Relaxed surfaces of Er3GeN2 (P63/mmc)

Miller indices refer to the conventional cell with roughly a = 3.5 Å, c = 19.9 Å. A slab's termination, or an adsorbate's site, needn't be the most stable one. Unless it was free, the lattice is the bulk crystal's, which may come from another functional.

A (10-10) slab (24 Er, 8 Ge and 16 N atoms), relaxed in r2SCAN with the first 24 atoms held:
48
Lattice="3.4402 0 0 0 19.6956 0 0 0 30.1766" pbc="T T F"
N 1.72 1.426 12.606
N 1.72 8.422 12.606
Er 1.72 12.527 12.606
Er 1.72 17.016 12.606
Er 0 0 13.599
Ge 0 4.924 13.599
Er 0 9.848 13.599
Ge 0 14.772 13.599
Er 1.72 2.679 14.592
Er 1.72 7.168 14.592
N 1.72 11.274 14.592
N 1.72 18.27 14.592
N 0 1.426 15.585
N 0 8.422 15.585
Er 0 12.527 15.585
Er 0 17.016 15.585
Er 1.72 0 16.578
Ge 1.72 4.924 16.578
Er 1.72 9.848 16.578
Ge 1.72 14.772 16.578
Er 0 2.679 17.571
Er 0 7.168 17.571
N 0 11.274 17.571
N 0 18.27 17.571
Ge 0 4.924 8.217
Er 1.72 2.551 8.678
Er 1.72 7.297 8.678
N 0 1.422 9.705
N 0 8.426 9.705
Ge 1.72 4.924 10.397
Er 1.72 0.017 10.76
Er 1.72 9.831 10.76
Er 0 2.763 11.618
Er 0 7.085 11.618
N 0 11.197 11.705
N 0 18.347 11.705
N 1.72 1.349 18.471
N 1.72 8.499 18.471
Er 1.72 12.611 18.558
Er 1.72 16.933 18.558
Er 0 9.865 19.417
Er 0 19.678 19.417
Ge 0 14.772 19.78
N 1.72 11.27 20.472
N 1.72 18.274 20.472
Er 0 12.398 21.498
Er 0 17.145 21.498
Ge 1.72 14.772 21.96

A (20-21) slab (42 Er, 14 Ge and 28 N atoms), relaxed in r2SCAN with the first 48 atoms held:
84
Lattice="3.4402 0 0 1.7201 39.5037 0 0 0 29.7173" pbc="T T F"
Er 3.44 36.457 12.018
N 3.44 10.942 12.08
Ge 1.72 24.325 12.096
N 1.72 1.047 12.328
Er 1.72 29.235 12.468
N 3.44 17.918 12.608
Ge 1.72 34.144 12.839
N 1.72 8.024 12.855
Er 3.44 22.012 12.917
Er 1.72 12.117 13.165
Er 1.72 39.054 13.21
Er 3.44 26.488 13.256
Er 1.72 16.593 13.503
Ge 3.44 4.46 13.582
N 3.44 30.581 13.565
N 1.72 20.687 13.813
Er 3.44 9.37 13.953
N 3.44 37.558 14.093
Ge 3.44 14.28 14.324
N 1.72 27.663 14.341
Er 1.72 2.147 14.403
Er 1.72 6.624 14.741
Er 3.44 19.19 14.696
Er 1.72 31.757 14.65
Er 1.72 36.233 14.989
N 1.72 10.717 15.051
Ge 3.44 24.1 15.067
N 3.44 0.823 15.298
Er 3.44 29.01 15.438
N 1.72 17.693 15.578
N 3.44 7.799 15.826
Ge 3.44 33.92 15.81
Er 1.72 21.787 15.888
Er 3.44 11.892 16.136
Er 1.72 26.263 16.227
Er 3.44 38.83 16.181
Er 3.44 16.368 16.474
N 1.72 30.357 16.536
Ge 1.72 4.236 16.553
N 3.44 20.462 16.784
Er 1.72 9.146 16.924
N 1.72 37.333 17.064
Ge 1.72 14.056 17.295
N 3.44 27.438 17.311
Er 3.44 1.923 17.374
Er 3.44 31.532 17.621
Er 3.44 6.399 17.712
Er 1.72 18.965 17.667
Ge 3.44 4.874 8.207
Er 1.72 2.478 8.496
Er 1.72 7.206 8.854
N 3.44 1.275 9.435
Ge 3.44 24.459 9.904
N 3.44 8.254 9.955
Er 1.72 22.093 10.004
Er 1.72 26.771 10.331
Ge 1.72 4.71 10.4
Er 3.44 39.294 10.378
N 3.44 20.87 10.918
Er 1.72 9.6 11.104
N 1.72 37.87 11.218
Er 3.44 2.458 11.444
N 3.44 27.878 11.42
Er 3.44 6.785 11.768
Er 1.72 19.366 11.828
Er 3.44 35.92 17.948
N 3.44 10.497 18.049
N 1.72 0.523 18.17
Er 1.72 28.756 18.306
N 3.44 17.402 18.519
N 1.72 7.673 18.734
Ge 1.72 33.647 18.981
Er 1.72 38.591 19.011
Er 1.72 11.763 19.097
Er 1.72 16.085 19.426
N 3.44 30.1 19.447
Er 3.44 8.95 19.748
N 3.44 37.099 19.955
Ge 3.44 13.86 20.413
Er 1.72 31.156 20.547
Er 1.72 35.898 20.894
N 1.72 10.353 20.967
Ge 3.44 33.492 21.201
Er 3.44 11.349 21.964

A (10-11) slab (24 Er, 8 Ge and 16 N atoms), relaxed in r2SCAN with the first 27 atoms held:
48
Lattice="3.4402 0 0 1.7201 19.9196 0 0 0 30.1643" pbc="T T F"
Er 3.44 6.494 11.903
N 1.72 0.667 12.026
Ge 1.72 14.16 12.059
N 3.44 10.553 12.517
Er 1.72 19.028 12.795
N 1.72 7.585 13.073
Ge 3.44 3.977 13.532
N 3.44 17.47 13.564
Er 1.72 11.644 13.687
Er 1.72 1.61 14.178
Er 3.44 8.846 14.268
Er 1.72 16.082 14.358
Er 1.72 6.048 14.849
N 3.44 0.221 14.972
Ge 3.44 13.714 15.005
N 1.72 10.107 15.463
Er 3.44 18.583 15.741
N 3.44 7.139 16.019
Ge 1.72 3.532 16.477
N 1.72 17.025 16.51
Er 3.44 11.198 16.633
Er 3.44 1.164 17.124
Er 1.72 8.4 17.214
Er 3.44 15.636 17.304
Er 3.44 5.602 17.795
N 3.44 19.696 17.918
Ge 1.72 13.269 17.95
Ge 3.44 4.823 8.201
Er 1.72 2.42 8.323
Er 1.72 7.092 9.027
N 3.44 1.14 9.158
Er 3.44 19.51 9.983
N 3.44 8.062 10.194
Ge 1.72 4.492 10.412
N 1.72 18.019 10.704
Er 3.44 2.149 11.257
Er 1.72 9.362 11.425
Er 3.44 16.571 11.387
N 3.44 9.666 18.443
Er 1.72 18.147 18.607
N 1.72 6.799 18.909
N 3.44 16.496 19.408
Er 1.72 10.86 19.585
Er 3.44 7.999 20.019
Er 1.72 15.138 20.23
Ge 3.44 12.84 21.135
N 1.72 9.304 21.338
Er 3.44 10.218 22.408

A (21-30) slab (60 Er, 20 Ge and 40 N atoms), relaxed in r2SCAN with the first 48 atoms held:
120
Lattice="9.102 0 0 0 19.6956 0 0 0 27.6668" pbc="T T F"
N 3.251 1.426 11.769
N 3.251 8.422 11.769
Er 3.251 12.527 11.769
Er 3.251 17.016 11.769
Er 5.201 0 12.144
Ge 5.201 4.924 12.144
Er 5.201 9.848 12.144
Ge 5.201 14.772 12.144
Er 7.152 2.679 12.52
Er 7.152 7.168 12.52
N 7.152 11.274 12.52
N 7.152 18.27 12.52
N 0 1.426 12.895
N 0 8.422 12.895
Er 0 12.527 12.895
Er 0 17.016 12.895
Er 1.95 0 13.27
Ge 1.95 4.924 13.27
Er 1.95 9.848 13.27
Ge 1.95 14.772 13.27
Er 3.901 2.679 13.646
Er 3.901 7.168 13.646
N 3.901 11.274 13.646
N 3.901 18.27 13.646
N 5.851 1.426 14.021
N 5.851 8.422 14.021
Er 5.851 12.527 14.021
Er 5.851 17.016 14.021
Er 7.802 0 14.396
Ge 7.802 4.924 14.396
Er 7.802 9.848 14.396
Ge 7.802 14.772 14.396
Er 0.65 2.679 14.772
Er 0.65 7.168 14.772
N 0.65 11.274 14.772
N 0.65 18.27 14.772
N 2.601 1.426 15.147
N 2.601 8.422 15.147
Er 2.601 12.527 15.147
Er 2.601 17.016 15.147
Er 4.551 0 15.523
Ge 4.551 4.924 15.523
Er 4.551 9.848 15.523
Ge 4.551 14.772 15.523
Er 6.501 2.679 15.898
Er 6.501 7.168 15.898
N 6.501 11.274 15.898
N 6.501 18.27 15.898
Er 2.107 2.428 8.001
Er 2.107 7.42 8.001
Ge 0.478 4.924 8.237
N 3.867 1.276 8.626
N 3.867 8.572 8.626
Er 5.754 9.964 8.913
Er 5.754 19.58 8.913
Er 7.954 2.654 9.09
Er 7.954 7.194 9.09
Ge 2.845 4.924 9.243
N 7.654 11.265 9.383
N 7.654 18.278 9.383
Er 0.395 12.438 9.456
Er 0.395 17.106 9.456
N 0.79 1.53 9.562
Ge 6.203 4.924 9.589
N 0.79 8.318 9.562
Er 2.642 0.045 10.03
Er 2.642 9.803 10.03
Er 4.594 2.691 10.181
Er 4.594 7.156 10.181
N 4.588 11.173 10.361
N 4.588 18.37 10.361
N 6.534 1.369 10.506
N 6.534 8.479 10.506
Ge 8.301 14.772 10.499
Ge 1.765 14.772 10.623
Er 6.438 12.558 10.666
Er 6.438 16.985 10.666
Ge 8.487 4.924 10.805
Er 8.448 0.014 10.991
Er 8.448 9.834 10.991
N 1.255 11.262 11.309
N 1.255 18.281 11.309
Er 1.345 2.804 11.368
Er 1.345 7.043 11.368
Er 8.407 12.652 16.299
Er 8.407 16.891 16.299
N 8.497 1.414 16.358
N 8.497 8.433 16.358
Er 1.304 9.862 16.676
Er 1.304 19.682 16.676
Ge 1.265 14.772 16.862
Er 3.314 2.71 17.001
Ge 7.987 4.924 17.043
Er 3.314 7.138 17.001
Ge 1.451 4.924 17.168
N 3.218 11.217 17.161
N 3.218 18.327 17.161
N 5.164 1.325 17.306
N 5.164 8.522 17.306
Er 5.158 12.539 17.486
Er 5.158 17.004 17.486
Er 7.11 9.893 17.637
Er 7.11 19.651 17.637
N 8.962 11.378 18.105
Ge 3.549 14.772 18.078
N 8.962 18.166 18.105
Er 0.255 2.59 18.211
Er 0.255 7.258 18.211
N 2.098 1.417 18.284
N 2.098 8.431 18.284
Ge 6.907 14.772 18.424
Er 1.798 12.502 18.577
Er 1.798 17.041 18.577
Er 3.998 0.116 18.754
Er 3.998 9.732 18.754
N 5.885 11.124 19.041
N 5.885 18.42 19.041
Ge 0.172 14.772 19.43
Er 7.645 12.276 19.666
Er 7.645 17.268 19.666
